Relaxed surfaces of MoW2C3 (P-62m)

Miller indices refer to the conventional cell with roughly a = 5.0 Å, c = 2.8 Å. A slab's termination, or an adsorbate's site, needn't be the most stable one. Unless it was free, the lattice is the bulk crystal's, which may come from another functional.

A (11-20) slab (9 C, 3 Mo and 6 W atoms), relaxed in RPBE with the first 9 atoms held:
18
Lattice="2.8503 0 0 0 8.7945 0 0 0 20.6687" pbc="T T F"
Mo 0 0 6.183
W 0 2.931 6.195
W 0 5.863 6.195
C 1.425 4.397 6.932
C 1.425 1.478 6.966
C 1.425 7.317 6.966
W 0 1.466 8.659
Mo 0 4.397 8.659
W 0 7.329 8.659
C 1.425 0 9.479
C 1.425 2.928 9.501
C 1.425 5.867 9.501
Mo 0 0 11.224
W 0 2.932 11.214
W 0 5.863 11.214
C 1.425 1.465 11.814
C 1.425 4.397 11.827
C 1.425 7.33 11.814

A (11-20) slab with N added as an adsorbate (18 C, 6 Mo, 1 N and 12 W atoms), relaxed in RPBE with the first 18 atoms held:
37
Lattice="5.7007 0 0 0 8.7945 0 0 0 20.6687" pbc="T T F"
C 1.425 1.465 6.347
C 4.276 1.465 6.347
C 1.425 4.397 6.338
C 4.276 4.397 6.338
C 1.425 7.329 6.347
C 4.276 7.329 6.347
Mo 0 0 6.939
Mo 2.85 0 6.939
W 0 2.931 6.95
W 2.85 2.931 6.95
W 0 5.863 6.95
W 2.85 5.863 6.95
C 1.425 0 8.674
C 4.276 0 8.674
C 1.425 2.923 8.659
C 4.276 2.923 8.659
C 1.425 5.872 8.659
C 4.276 5.872 8.659
W 2.855 1.467 9.513
W 5.696 1.467 9.513
Mo 2.853 4.393 9.513
Mo 5.698 4.393 9.513
W 2.853 7.332 9.479
W 5.698 7.332 9.479
C 1.425 1.458 11.137
C 1.425 7.317 11.11
C 1.425 4.392 11.168
C 4.276 7.319 11.178
C 4.276 1.467 11.309
C 4.276 4.405 11.385
W 0.034 5.905 11.945
W 2.816 5.905 11.945
Mo 0.036 8.748 11.963
Mo 2.814 8.748 11.963
W 0.052 2.92 12.083
W 2.797 2.919 12.083
N 1.425 2.791 13.446

A (11-20) slab with N added as an adsorbate (18 C, 6 Mo, 1 N and 12 W atoms), relaxed in RPBE with the first 18 atoms held:
37
Lattice="5.7007 0 0 0 8.7945 0 0 0 20.6687" pbc="T T F"
C 1.425 1.465 6.347
C 4.276 1.465 6.347
C 1.425 4.397 6.338
C 4.276 4.397 6.338
C 1.425 7.329 6.347
C 4.276 7.329 6.347
Mo 0 0 6.939
Mo 2.85 0 6.939
W 0 2.931 6.95
W 2.85 2.931 6.95
W 0 5.863 6.95
W 2.85 5.863 6.95
C 1.425 0 8.674
C 4.276 0 8.674
C 1.425 2.923 8.659
C 4.276 2.923 8.659
C 1.425 5.872 8.659
C 4.276 5.872 8.659
W 2.853 1.461 9.514
W 5.698 1.461 9.514
Mo 2.852 4.397 9.476
Mo 5.699 4.397 9.476
W 2.853 7.334 9.514
W 5.698 7.334 9.514
C 1.425 1.501 11.15
C 1.425 4.397 11.127
C 1.425 7.293 11.15
C 4.276 4.397 11.193
C 4.276 1.489 11.298
C 4.276 7.305 11.298
W 0.029 2.977 11.953
W 2.822 2.977 11.953
W 0.029 5.817 11.953
W 2.822 5.817 11.953
Mo 0.059 0 12.085
Mo 2.791 0 12.085
N 1.425 0 13.428
